Relaxed surfaces of TaMo7 (Immm)

Miller indices refer to the conventional cell with roughly a = 3.2 Å, b = 4.5 Å, c = 18.1 Å. A slab's termination, or an adsorbate's site, needn't be the most stable one. Unless it was free, the lattice is the bulk crystal's, which may come from another functional.

A (114) slab (35 Mo and 5 Ta atoms), relaxed in r2SCAN:
40
Lattice="5.4835 0 0 0.9145 10.3547 0 0 0 23.911" pbc="T T F"
Mo 5.492 3.84 7.542
Ta 0.913 6.479 7.496
Mo 3.652 6.519 7.535
Mo 1.833 1.293 7.607
Mo 4.555 1.318 7.603
Mo 2.73 3.911 7.582
Mo 1.828 9.113 7.584
Mo 4.595 9.067 7.597
Mo 2.732 0.021 9.719
Mo 5.48 0.009 9.718
Mo 0.915 2.601 9.704
Mo 3.661 2.567 9.701
Mo 1.833 5.199 9.701
Ta 4.581 5.2 9.703
Mo 2.732 7.781 9.689
Mo 5.484 7.822 9.725
Mo 1.827 1.268 11.94
Mo 4.562 1.307 11.95
Mo 4.568 9.066 11.949
Ta 2.741 3.901 11.956
Mo 5.483 3.901 11.956
Mo 0.92 6.495 11.961
Mo 3.655 6.534 11.971
Mo 1.829 9.091 11.962
Mo 2.75 0.021 14.222
Ta 0.901 2.602 14.208
Mo 3.649 2.603 14.21
Mo 1.821 5.235 14.21
Mo 4.567 5.201 14.207
Mo 2.749 7.781 14.192
Mo 5.485 7.793 14.193
Mo 0.913 10.334 14.186
Mo 2.752 3.891 16.329
Mo 0.927 6.484 16.308
Mo 3.649 6.509 16.304
Mo 4.568 9.043 16.327
Mo 1.801 9.09 16.314
Mo 1.829 1.283 16.376
Ta 4.569 1.323 16.415
Mo 5.473 3.962 16.369

A (134) slab (56 Mo and 8 Ta atoms), relaxed in r2SCAN:
64
Lattice="9.3812 0 0 -0.5345 10.4872 0 0 0 23.9786" pbc="T T F"
Mo 8.123 3.346 7.599
Ta 7.72 8.557 7.589
Mo 3.44 0.688 7.685
Mo 1.011 2.023 7.668
Mo 5.579 4.605 7.685
Mo 3.181 5.924 7.68
Mo 0.785 7.232 7.683
Mo 5.24 9.803 7.66
Ta 7.766 0.879 8.708
Mo 5.318 2.208 8.745
Mo 7.471 6.117 8.739
Mo 2.928 3.526 8.761
Mo 0.527 4.817 8.761
Mo 5.079 7.44 8.764
Mo 2.632 8.746 8.758
Mo 0.299 10.066 8.77
Mo 2.72 1.069 10.041
Ta 7.289 3.699 10.05
Mo 4.834 4.997 10.042
Mo 0.037 7.626 10.035
Mo 7.021 8.953 10.045
Mo 4.599 10.245 10.035
Mo 0.336 2.382 10.057
Mo 2.47 6.32 10.05
Mo 6.979 1.302 11.318
Mo 4.568 2.616 11.305
Mo 2.156 3.926 11.311
Mo -0.203 5.252 11.328
Ta 6.717 6.551 11.33
Mo 4.263 7.862 11.304
Mo 1.901 9.175 11.317
Mo -0.514 10.485 11.313
Ta 6.169 9.401 12.649
Mo 4.242 0.212 12.651
Mo 1.883 1.538 12.667
Mo 8.852 2.849 12.674
Mo 6.441 4.162 12.661
Mo 4.018 5.467 12.665
Mo 1.603 6.776 12.661
Mo 8.623 8.09 12.675
Mo 8.587 0.467 13.936
Ta 6.131 1.765 13.929
Mo 3.703 3.082 13.922
Mo 1.319 4.395 13.938
Mo 8.287 5.707 13.944
Mo 5.865 6.998 13.934
Mo 3.467 8.325 13.944
Mo 1.034 9.631 13.929
Mo 3.512 0.648 15.217
Mo 1.11 1.939 15.218
Mo 8.103 3.257 15.233
Mo 3.206 5.885 15.209
Mo 0.872 7.205 15.22
Mo 7.807 8.511 15.215
Mo 5.415 9.834 15.239
Ta 5.654 4.585 15.271
Mo 7.841 0.86 16.294
Mo 3.028 3.441 16.311
Mo 0.599 4.777 16.293
Mo 7.645 6.149 16.319
Mo 2.719 8.719 16.296
Mo 0.323 10.028 16.298
Mo 5.297 2.119 16.38
Ta 5.166 7.395 16.39

A (1 1 12) slab (56 Mo and 8 Ta atoms), relaxed in r2SCAN:
64
Lattice="5.4835 0 0 -2.7401 17.9182 0 0 0 24.0504" pbc="T T F"
Mo 0.93 8.872 7.605
Ta -1.891 13.51 7.639
Mo 0.859 0.036 7.738
Mo 3.608 0.043 7.731
Mo 0.851 4.469 7.723
Mo 3.6 4.465 7.704
Mo 3.567 8.953 7.68
Mo 0.856 13.589 7.688
Mo -0.978 6.704 8.736
Ta 1.833 11.23 8.725
Mo 4.524 2.249 8.803
Mo 1.782 2.258 8.808
Mo 1.795 6.734 8.781
Mo -0.911 11.223 8.758
Mo 1.801 15.718 8.811
Mo -0.95 15.762 8.834
Mo 0.036 0.033 10.114
Mo 2.784 0.017 10.102
Mo 0.038 4.496 10.082
Mo 2.781 4.465 10.064
Ta 0.042 8.986 10.052
Mo 2.776 9.006 10.061
Mo 0.043 13.471 10.063
Mo 2.79 13.487 10.106
Mo 0.916 2.237 11.346
Mo 0.917 6.742 11.337
Ta 3.662 6.742 11.344
Mo 3.671 11.232 11.324
Mo 3.659 2.259 11.365
Mo 0.927 11.264 11.36
Mo -1.822 15.701 11.354
Mo 0.92 15.716 11.372
Mo 1.812 0.023 12.726
Ta 1.82 4.513 12.706
Mo 4.565 4.513 12.713
Mo -0.917 9.018 12.705
Mo 1.823 8.996 12.685
Mo -0.919 13.472 12.697
Mo 1.823 13.457 12.678
Mo 1.816 17.909 12.691
Mo -0.037 11.222 13.936
Mo 2.699 11.238 13.949
Mo -0.047 15.686 13.945
Mo 2.707 2.249 13.989
Ta -0.043 2.269 13.998
Mo -0.039 6.759 13.968
Mo 2.702 6.79 13.986
Mo 2.7 15.702 13.988
Mo 0.958 9.006 15.248
Mo 3.701 8.997 15.242
Mo -1.791 13.411 15.216
Mo 0.942 13.455 15.239
Mo 0.91 0.032 15.292
Ta 3.65 0.025 15.325
Mo 3.687 4.521 15.269
Mo 0.977 4.551 15.315
Mo -0.852 6.786 16.327
Mo 1.883 6.79 16.347
Mo -0.86 11.219 16.313
Mo 1.875 11.212 16.319
Mo 1.916 2.302 16.37
Mo 4.553 2.383 16.445
Mo 1.886 15.585 16.362
Ta -0.849 15.663 16.412

A (104) slab (56 Mo and 8 Ta atoms), relaxed in r2SCAN:
64
Lattice="4.4771 0 0 0 21.9624 0 0 0 24.0135" pbc="T T F"
Mo 0 5.664 7.645
Mo 0 13.705 7.641
Ta 0 16.555 7.625
Mo 0 0.05 7.715
Mo 0 2.832 7.68
Mo 0 8.31 7.694
Mo 0 11.059 7.702
Mo 0 19.302 7.688
Mo 2.239 1.844 8.736
Ta 2.239 4.633 8.743
Mo 2.239 7.416 8.774
Mo 2.239 10.131 8.788
Mo 2.239 12.856 8.775
Mo 2.239 15.607 8.782
Mo 2.239 18.342 8.762
Mo 2.239 21.093 8.78
Mo 0 3.659 10.028
Mo 0 0.892 10.054
Mo 0 6.397 10.053
Mo 0 9.132 10.079
Mo 0 11.849 10.07
Ta 0 14.63 10.067
Mo 0 17.405 10.097
Mo 0 20.087 10.072
Ta 2.239 2.757 11.327
Mo 2.239 5.549 11.338
Mo 2.239 8.244 11.323
Mo 2.239 10.987 11.338
Mo 2.239 16.495 11.335
Mo 2.239 19.24 11.333
Mo 2.239 21.939 11.308
Mo 2.239 13.733 11.352
Mo 0 1.865 12.662
Mo 0 4.612 12.675
Mo 0 7.355 12.691
Mo 0 10.05 12.675
Ta 0 12.842 12.686
Mo 0 15.622 12.706
Mo 0 18.321 12.68
Mo 0 21.066 12.678
Ta 2.239 0.968 13.947
Mo 2.239 3.75 13.944
Mo 2.239 6.467 13.934
Mo 2.239 17.474 13.942
Mo 2.239 20.157 13.917
Mo 2.239 9.202 13.96
Mo 2.239 11.94 13.985
Mo 2.239 14.707 13.96
Mo 0 2.743 15.239
Mo 0 5.468 15.225
Mo 0 8.183 15.24
Mo 0 16.468 15.234
Mo 0 21.954 15.231
Ta 0 10.966 15.271
Mo 0 13.755 15.278
Mo 0 19.219 15.251
Mo 2.239 4.54 16.311
Mo 2.239 7.289 16.319
Mo 2.239 12.767 16.333
Mo 2.239 15.549 16.299
Mo 2.239 18.259 16.326
Mo 2.239 1.894 16.373
Mo 2.239 9.935 16.368
Ta 2.239 21.007 16.389

A (010) slab (35 Mo and 5 Ta atoms), relaxed in r2SCAN:
40
Lattice="3.1662 0 0 0 17.9431 0 0 0 23.8542" pbc="T T F"
Ta 0 0 7.464
Mo 0 8.972 7.504
Mo 1.583 2.301 7.551
Mo 0 4.49 7.562
Mo 1.583 6.744 7.567
Mo 1.583 11.199 7.567
Mo 0 13.453 7.562
Mo 1.583 15.642 7.551
Mo 1.583 0 9.669
Mo 0 2.243 9.675
Mo 1.583 4.493 9.681
Mo 0 6.696 9.682
Ta 1.583 8.972 9.699
Mo 0 11.247 9.682
Mo 1.583 13.45 9.681
Mo 0 15.7 9.675
Ta 0 0 11.927
Mo 1.583 2.294 11.927
Mo 0 4.479 11.927
Mo 1.583 6.714 11.927
Mo 0 8.972 11.927
Mo 1.583 11.23 11.927
Mo 0 13.464 11.927
Mo 1.583 15.65 11.927
Mo 1.583 0 14.186
Mo 0 2.243 14.179
Mo 1.583 4.493 14.173
Mo 0 6.696 14.172
Ta 1.583 8.972 14.155
Mo 0 11.247 14.172
Mo 1.583 13.45 14.173
Mo 0 15.7 14.179
Mo 1.583 2.301 16.303
Mo 0 4.49 16.292
Mo 1.583 6.744 16.287
Mo 1.583 11.199 16.287
Mo 0 13.453 16.292
Mo 1.583 15.642 16.303
Ta 0 0 16.39
Mo 0 8.972 16.35

A (118) slab (49 Mo and 7 Ta atoms), relaxed in r2SCAN:
56
Lattice="5.4835 0 0 -0.9128 13.6898 0 0 0 26.8374" pbc="T T F"
Mo 0.975 11.26 7.657
Mo 3.609 11.328 7.727
Ta 2.708 0.033 8.388
Mo 5.45 0.056 8.441
Mo 0.86 6.9 8.54
Mo 3.614 6.89 8.521
Mo 4.516 9.282 9.15
Mo 1.803 9.325 9.182
Mo 0.912 2.46 9.279
Mo 3.638 2.499 9.276
Mo 1.791 4.901 10.001
Mo 4.54 4.886 9.996
Ta 0.033 11.768 10.046
Mo 2.765 11.788 10.057
Mo 2.78 7.317 10.832
Mo 4.566 0.529 10.868
Mo 1.836 0.557 10.914
Mo 0.035 7.355 10.854
Mo 0.011 2.966 11.714
Mo 2.761 2.955 11.705
Mo 0.934 9.804 11.724
Ta 3.675 9.797 11.727
Mo 0.924 5.37 12.513
Mo 3.671 5.404 12.536
Mo 1.835 12.255 12.604
Mo 4.576 12.284 12.623
Mo 0.909 1.004 13.408
Mo 3.658 1.014 13.429
Ta 1.827 7.854 13.419
Mo 4.569 7.854 13.419
Mo 4.562 3.423 14.215
Mo 1.819 3.453 14.234
Mo -0.016 10.304 14.301
Mo 2.73 10.338 14.324
Ta -0.02 5.911 15.111
Mo 2.721 5.904 15.114
Mo 3.643 12.741 15.123
Mo 0.893 12.752 15.132
Mo 2.731 1.461 15.924
Mo 0.001 1.489 15.97
Mo 0.875 8.39 16.005
Mo 3.619 8.352 15.984
Mo 0.89 3.92 16.78
Ta 3.622 3.94 16.791
Mo 1.864 10.807 16.836
Mo 4.598 10.822 16.841
Mo 0.017 13.209 17.562
Mo 2.743 13.248 17.559
Mo 1.852 6.383 17.656
Mo 4.623 6.425 17.688
Mo 0.041 8.818 18.316
Mo 2.794 8.808 18.298
Ta 1.859 1.985 18.45
Mo 4.601 1.962 18.396
Mo 0.045 4.379 19.11
Mo 2.68 4.448 19.18

A (1 1 10) slab (98 Mo and 14 Ta atoms), relaxed in r2SCAN:
112
Lattice="5.4835 0 0 1.8307 31.4676 0 0 0 25.2182" pbc="T T F"
Ta 5.44 0.057 7.613
Mo 2.701 0.143 7.66
Mo 4.583 26.908 7.94
Mo 3.681 11.22 7.99
Mo 1.74 26.996 8.013
Mo 0.823 11.294 8.065
Mo 0.86 6.808 8.395
Mo 3.584 6.82 8.417
Mo 1.772 22.523 8.384
Mo 4.507 22.531 8.402
Mo 0.844 2.407 8.696
Mo 3.612 2.362 8.683
Mo 1.778 18.104 8.762
Mo 4.509 18.091 8.768
Mo 2.741 29.356 8.914
Ta 5.486 29.361 8.87
Mo 1.779 13.672 9.02
Ta 4.519 13.65 8.96
Mo 2.68 24.844 9.237
Mo 1.757 9.118 9.259
Mo 4.529 9.155 9.3
Mo 5.452 24.875 9.281
Mo 1.82 4.667 9.653
Mo 4.549 4.698 9.658
Mo 2.707 20.395 9.655
Mo 5.445 20.404 9.655
Mo 1.843 0.231 10.02
Mo 2.767 15.944 10.016
Mo 5.512 15.995 10.034
Mo 4.595 0.246 10.071
Ta 2.779 11.501 10.403
Mo 5.511 11.521 10.41
Ta 3.698 27.225 10.367
Mo 6.43 27.244 10.376
Mo 5.516 6.979 10.746
Mo 3.697 22.744 10.746
Mo 6.44 22.712 10.73
Mo 2.77 7.021 10.761
Mo 2.764 2.564 11.144
Mo 5.507 2.557 11.127
Mo 3.691 18.279 11.127
Mo 6.436 18.269 11.115
Mo 0.931 13.839 11.466
Mo 3.685 13.872 11.506
Mo 1.851 29.559 11.479
Mo 4.594 29.595 11.514
Ta 1.842 25.09 11.839
Mo 4.581 25.091 11.833
Ta 0.922 9.363 11.86
Mo 3.661 9.361 11.855
Mo 0.923 4.894 12.226
Mo 3.662 4.868 12.205
Mo 1.843 20.617 12.2
Mo 4.584 20.592 12.181
Mo 0.913 0.444 12.62
Mo 3.656 0.424 12.598
Mo 1.825 16.18 12.619
Mo 4.575 16.156 12.599
Mo 1.815 11.744 13.037
Mo 4.557 11.719 13.018
Mo 5.477 27.442 12.992
Mo 2.737 27.468 13.013
Mo 1.819 7.245 13.386
Ta 4.557 7.246 13.379
Mo 2.739 22.975 13.364
Ta 5.478 22.973 13.358
Mo 1.806 2.741 13.704
Mo 4.549 2.777 13.74
Mo 2.715 18.464 13.713
Mo 5.469 18.497 13.752
Mo 2.708 14.057 14.091
Mo 5.447 14.067 14.103
Mo 3.636 29.773 14.074
Mo 6.377 29.779 14.091
Mo 2.702 9.592 14.472
Mo 5.443 9.624 14.489
Mo 3.63 25.315 14.457
Mo 6.367 25.357 14.472
Mo 5.453 5.092 14.843
Ta 3.621 20.835 14.815
Mo 6.372 20.815 14.808
Ta 2.702 5.111 14.851
Mo 5.458 0.622 15.147
Mo 2.726 0.638 15.198
Mo 6.372 16.341 15.184
Mo 3.633 16.393 15.203
Mo 0.955 11.932 15.563
Mo 3.693 11.941 15.564
Mo 1.851 27.638 15.56
Mo 4.58 27.669 15.565
Mo 0.948 7.461 15.938
Mo 1.871 23.181 15.919
Mo 3.72 7.492 15.981
Mo 4.642 23.218 15.959
Mo 4.621 18.664 16.198
Ta 0.914 2.975 16.348
Mo 3.659 2.98 16.304
Ta 1.881 18.686 16.258
Mo 1.891 14.245 16.451
Mo 4.622 14.232 16.456
Mo 5.555 29.929 16.522
Mo 2.788 29.974 16.535
Mo 1.893 9.805 16.816
Mo 4.628 9.813 16.834
Mo 2.816 25.516 16.801
Mo 5.54 25.528 16.823
Mo 4.66 5.34 17.205
Mo 5.577 21.042 17.153
Mo 2.719 21.116 17.229
Mo 1.817 5.428 17.278
Mo 1.868 0.726 17.559
Ta 4.612 0.812 17.605

A (1 1 10) slab (49 Mo and 7 Ta atoms), relaxed in r2SCAN with the first 20 atoms held:
56
Lattice="5.4835 0 0 0.9153 15.7338 0 0 0 24.8924" pbc="T T F"
Mo 5.484 6.993 10.724
Mo 2.742 7.017 10.76
Mo 2.742 2.562 11.141
Mo 5.484 2.554 11.129
Mo 0.915 13.832 11.511
Mo 3.657 13.857 11.546
Ta 0.914 9.363 11.872
Mo 3.656 9.363 11.872
Mo 0.914 4.894 12.234
Mo 3.656 4.869 12.198
Mo 0.914 0.438 12.615
Mo 3.655 0.43 12.603
Mo 1.829 11.733 13.02
Mo 4.57 11.708 12.985
Mo 1.828 7.239 13.346
Ta 4.57 7.239 13.346
Mo 1.828 2.745 13.672
Mo 4.569 2.77 13.708
Mo 2.743 14.04 14.077
Mo 5.484 14.049 14.089
Ta 5.418 0.05 7.633
Mo 2.68 0.137 7.675
Mo 3.647 11.18 7.959
Mo 0.807 11.267 8.03
Mo 0.838 6.812 8.383
Mo 3.558 6.818 8.407
Mo 0.825 2.409 8.694
Mo 3.595 2.364 8.681
Mo 1.813 13.618 8.936
Ta 4.555 13.624 8.897
Mo 1.746 9.114 9.257
Mo 4.517 9.148 9.302
Mo 1.801 4.668 9.654
Mo 4.533 4.7 9.658
Mo 1.836 0.231 10.029
Mo 4.585 0.247 10.076
Ta 2.768 11.49 10.388
Mo 5.504 11.509 10.394
Mo 2.719 9.581 14.466
Mo 5.46 9.613 14.483
Ta 2.721 5.104 14.815
Mo 5.472 5.082 14.803
Mo 5.498 0.608 15.152
Mo 2.761 0.65 15.179
Mo 0.982 11.923 15.554
Mo 3.72 11.932 15.553
Mo 0.963 7.443 15.922
Mo 3.733 7.48 15.958
Mo 3.723 2.928 16.173
Ta 0.983 2.952 16.235
Mo 1.917 14.242 16.437
Mo 4.649 14.227 16.444
Mo 1.909 9.793 16.807
Mo 4.644 9.8 16.823
Mo 4.664 5.305 17.15
Mo 1.807 5.376 17.225

A (211) slab (98 Mo and 14 Ta atoms), relaxed in r2SCAN:
112
Lattice="9.4975 0 0 -4.221 18.0051 0 0 0 25.3117" pbc="T T F"
Mo -2.588 17.81 7.649
Mo -0.464 6.585 7.864
Mo 2.209 15.612 7.876
Mo -2.533 13.428 8.033
Mo 4.291 4.383 8.054
Mo -0.452 2.251 8.205
Mo 2.16 11.272 8.167
Ta 6.888 8.894 8.321
Ta -0.059 17.89 8.294
Mo 1.995 6.552 8.497
Mo 4.63 15.61 8.497
Mo 6.751 4.393 8.69
Mo -0.135 13.437 8.68
Mo 2.031 2.093 8.778
Mo -0.037 8.881 8.914
Mo 4.628 11.214 8.862
Mo 2.596 17.868 8.97
Mo -2.114 15.743 9.127
Mo 4.695 6.651 9.19
Mo -0.001 4.422 9.313
Mo 2.631 13.464 9.325
Mo 4.729 2.288 9.503
Mo -2.122 11.285 9.47
Ta 2.624 8.993 9.593
Ta 5.273 17.999 9.677
Mo 7.395 6.716 9.826
Mo 0.526 15.726 9.857
Mo 2.638 4.524 10.039
Mo 5.285 13.549 10.015
Mo 7.386 2.299 10.201
Mo 0.548 11.301 10.161
Mo 5.278 9.062 10.358
Mo 2.659 0.067 10.467
Mo 0.547 6.836 10.621
Mo 3.195 15.848 10.661
Mo 5.303 4.594 10.833
Mo -1.555 13.591 10.833
Mo 0.549 2.4 11.029
Mo 3.184 11.406 10.982
Ta 5.297 0.129 11.181
Ta -1.567 9.137 11.152
Mo 3.181 6.839 11.32
Mo -3.672 15.851 11.371
Mo 7.94 4.65 11.538
Mo 1.087 13.659 11.538
Mo 3.186 2.423 11.723
Mo 5.824 11.422 11.697
Mo 7.922 0.184 11.948
Mo 1.069 9.186 11.873
Mo 5.827 6.943 12.118
Mo -1.039 15.945 12.131
Mo 1.071 4.703 12.293
Mo 3.716 13.713 12.302
Mo 5.819 2.534 12.479
Mo -1.041 11.537 12.461
Ta 3.693 9.248 12.619
Ta 1.056 0.249 12.693
Mo -1.07 6.964 12.833
Mo 1.57 15.965 12.85
Mo 3.678 4.795 13.019
Mo -3.188 13.79 13.01
Mo 8.42 2.554 13.193
Mo 1.567 11.558 13.181
Mo 3.681 0.312 13.439
Mo 6.325 9.313 13.363
Mo 1.563 7.075 13.588
Mo 4.202 16.081 13.615
Mo 6.306 4.847 13.774
Mo -0.559 13.844 13.774
Mo 4.201 11.651 13.941
Mo 1.568 2.658 13.991
Ta -0.548 9.369 14.131
Ta 6.317 0.36 14.159
Mo 4.2 7.097 14.283
Mo -2.656 16.096 14.33
Mo -0.554 4.903 14.478
Mo 2.083 13.911 14.479
Mo 4.202 2.661 14.691
Mo -2.666 11.655 14.651
Mo 2.09 9.43 14.845
Mo 8.969 0.436 14.954
Mo 6.861 7.198 15.111
Mo -0.019 16.201 15.151
Mo 2.111 4.974 15.273
Mo 4.741 13.953 15.297
Mo 6.852 2.781 15.486
Mo 0.003 11.777 15.455
Ta 4.753 9.503 15.634
Ta 2.125 0.505 15.719
Mo 0.02 7.21 15.808
Mo 2.65 16.218 15.841
Mo 4.75 5.076 15.999
Mo -2.103 14.038 15.987
Mo 0.054 2.846 16.122
Mo 2.642 11.759 16.185
Mo -2.067 9.634 16.342
Mo 4.787 0.617 16.397
Mo 5.398 16.288 16.45
Mo 2.719 7.404 16.534
Mo 7.496 5.104 16.622
Mo 0.664 14.065 16.632
Mo 2.754 2.945 16.815
Mo 5.396 11.893 16.815
Ta 7.359 0.604 16.991
Ta 0.587 9.612 17.018
Mo 5.202 7.246 17.107
Mo -1.632 16.23 17.145
Mo 0.458 5.114 17.258
Mo 3.061 14.075 17.278
Mo 5.213 2.913 17.448
Mo -1.681 11.891 17.436
Mo 3.116 9.692 17.663

A (112) slab (70 Mo and 10 Ta atoms), relaxed in r2SCAN:
80
Lattice="5.4835 0 0 -1.8273 18.6731 0 0 0 27.3241" pbc="T T F"
Mo 0.01 4.215 7.692
Mo 2.768 4.229 7.683
Mo 1.88 1.8 8.226
Mo 4.602 1.819 8.203
Mo 0.973 11.082 8.284
Mo 3.697 11.128 8.27
Mo 0.035 8.608 8.739
Ta 2.783 8.582 8.707
Ta 1.82 17.964 8.73
Mo -0.924 18.006 8.751
Mo 1.829 6.054 9.296
Mo 4.567 6.119 9.298
Mo 0.957 15.4 9.377
Mo 3.68 15.478 9.394
Mo 2.769 12.928 9.888
Mo 0.019 12.972 9.908
Mo 0.886 3.598 9.974
Mo 3.637 3.586 9.969
Mo -0.938 10.412 10.514
Mo 1.809 10.453 10.544
Mo -0.005 1.067 10.564
Mo 2.743 1.116 10.59
Ta 0.908 7.896 11.15
Mo 3.645 7.901 11.151
Ta 0.013 17.242 11.177
Mo 2.747 17.243 11.18
Mo -0.006 5.34 11.799
Mo 2.735 5.385 11.808
Mo -0.926 14.688 11.761
Mo 1.818 14.728 11.761
Mo 0.9 12.215 12.38
Mo 3.639 12.234 12.385
Mo 1.817 2.865 12.458
Mo 4.558 2.882 12.466
Mo -0.006 9.748 13.048
Mo 2.742 9.701 13.036
Mo 0.919 0.414 13.079
Mo 3.664 0.375 13.073
Mo 1.827 7.189 13.662
Ta 4.569 7.189 13.662
Mo 0.914 16.526 13.662
Ta 3.655 16.526 13.662
Mo 2.735 13.964 14.245
Mo 3.661 4.63 14.276
Mo 0.913 4.677 14.288
Mo -0.009 14.004 14.251
Mo 0.016 2.145 14.939
Mo 2.755 2.164 14.944
Mo -0.904 11.497 14.858
Mo 1.837 11.513 14.866
Mo 0.92 8.994 15.516
Mo 3.661 9.039 15.525
Mo 0.009 18.324 15.563
Mo 2.754 18.363 15.563
Mo -0.92 15.809 16.145
Ta 1.815 15.81 16.147
Mo 0.01 6.478 16.173
Ta 2.747 6.482 16.174
Mo 0.911 13.263 16.734
Mo 1.845 3.925 16.78
Mo 4.592 3.967 16.81
Mo 3.659 13.311 16.76
Mo 3.636 1.407 17.417
Mo 0.886 1.45 17.436
Mo 0.018 10.792 17.355
Mo 2.769 10.78 17.351
Mo 3.631 17.573 17.93
Mo 0.87 17.651 17.947
Mo 1.825 8.325 18.029
Mo 4.571 8.259 18.026
Ta 0.872 5.797 18.617
Mo 3.619 5.771 18.585
Mo 2.751 15.046 18.573
Ta 0.007 15.087 18.594
Mo 2.681 3.297 19.04
Mo -0.042 3.251 19.054
Mo -0.948 12.56 19.121
Mo 1.774 12.578 19.098
Mo 0.887 10.15 19.642
Mo 3.645 10.163 19.632
